Relaxed structures: monolayer WSSe (Se side down) on ZrC(100)

The learned potential PET-MAD placed the sheet on the contact. DFT then relaxed the sheet and the contact's outer planes.

The sheet on a slab of the contact (C20S6Se6W6Zr20), relaxed in r2SCAN+rVV10:
58
Lattice="3.233 0 0 0 16.7991 0 0 0 27.5786" pbc="T T F"
C 0 0 7.019
C 0 3.36 7.019
C 0 6.72 7.019
C 0 10.079 7.019
C 0 13.439 7.019
Zr 1.617 1.68 7.079
Zr 1.617 5.04 7.079
Zr 1.617 8.4 7.079
Zr 1.617 11.759 7.079
Zr 1.617 15.119 7.079
C 1.617 1.68 9.344
C 1.617 5.04 9.344
C 1.617 8.4 9.344
C 1.617 11.759 9.344
C 1.617 15.119 9.344
Zr 0 0 9.375
Zr 0 3.36 9.375
Zr 0 6.72 9.375
Zr 0 10.079 9.375
Zr 0 13.439 9.375
C 0 0 11.728
Zr 1.617 1.68 11.705
C 0 3.36 11.728
Zr 1.617 5.04 11.705
C 0 6.72 11.728
Zr 1.617 8.4 11.705
C 0 10.079 11.728
Zr 1.617 11.759 11.705
C 0 13.439 11.728
Zr 1.617 15.119 11.705
Zr 3.22 0.006 14.014
C 1.614 1.684 14.038
Zr 0.021 3.358 14.009
C 1.619 5.036 14.039
Zr 3.217 6.712 14.014
C 1.623 8.393 14.045
Zr 0.01 10.076 14.002
C 1.61 11.76 14.047
Zr 0.005 13.443 14.003
C 1.627 15.127 14.043
Se 2.585 0.489 17.122
Se 0.917 3.369 17.072
Se 2.584 6.253 17.156
Se 0.93 9.055 17.315
Se 0.929 14.485 17.276
Se 2.573 11.773 17.375
W 0.957 1.499 18.787
W 2.546 4.313 18.78
W 0.958 7.115 18.907
W 2.555 15.495 18.927
W 2.553 9.906 19.058
W 0.951 12.701 19.067
S 0.932 3.372 20.299
S 2.573 0.628 20.353
S 2.573 6.115 20.387
S 0.939 8.907 20.543
S 0.938 14.635 20.506
S 2.567 11.771 20.604

The sheet on a slab of the contact (C25S6Se6W6Zr25), relaxed in r2SCAN+rVV10:
68
Lattice="3.233 0 0 0 16.7991 0 0 0 29.9539" pbc="T T F"
C 1.617 1.68 7.023
C 1.617 5.04 7.023
C 1.617 8.4 7.023
C 1.617 11.759 7.023
C 1.617 15.119 7.023
Zr 0 0 7.086
Zr 0 3.36 7.086
Zr 0 6.72 7.086
Zr 0 10.079 7.086
Zr 0 13.439 7.086
C 0 0 9.347
C 0 3.36 9.347
C 0 6.72 9.347
C 0 10.079 9.347
C 0 13.439 9.347
Zr 1.617 1.68 9.383
Zr 1.617 5.04 9.383
Zr 1.617 8.4 9.383
Zr 1.617 11.759 9.383
Zr 1.617 15.119 9.383
Zr 0 0 11.729
C 1.617 1.68 11.725
Zr 0 3.36 11.729
C 1.617 5.04 11.725
Zr 0 6.72 11.729
C 1.617 8.4 11.725
Zr 0 10.079 11.729
C 1.617 11.759 11.725
Zr 0 13.439 11.729
C 1.617 15.119 11.725
C 0 0 14.107
Zr 1.617 1.68 14.076
C 0 3.36 14.107
Zr 1.617 5.04 14.076
C 0 6.72 14.107
Zr 1.617 8.4 14.076
C 0 10.079 14.107
Zr 1.617 11.759 14.076
C 0 13.439 14.107
Zr 1.617 15.119 14.076
C 1.619 1.675 16.415
Zr 3.218 3.352 16.387
C 1.622 5.033 16.421
Zr 0.009 6.717 16.374
C 1.611 8.4 16.423
Zr 0.005 10.084 16.376
C 1.626 11.767 16.418
Zr 3.22 13.445 16.386
C 1.614 15.123 16.413
Zr 0.02 16.797 16.382
Se 2.591 2.881 19.54
Se 2.592 13.916 19.5
Se 0.925 16.797 19.454
Se 0.939 5.679 19.698
Se 0.937 11.11 19.651
Se 2.58 8.396 19.753
W 2.554 0.94 21.163
W 0.964 14.925 21.166
W 0.965 3.74 21.291
W 2.563 12.121 21.302
W 2.561 6.532 21.439
W 0.958 9.327 21.444
S 2.58 14.052 22.731
S 0.939 16.796 22.681
S 2.58 2.741 22.772
S 0.947 5.534 22.926
S 0.946 11.261 22.881
S 2.575 8.399 22.983
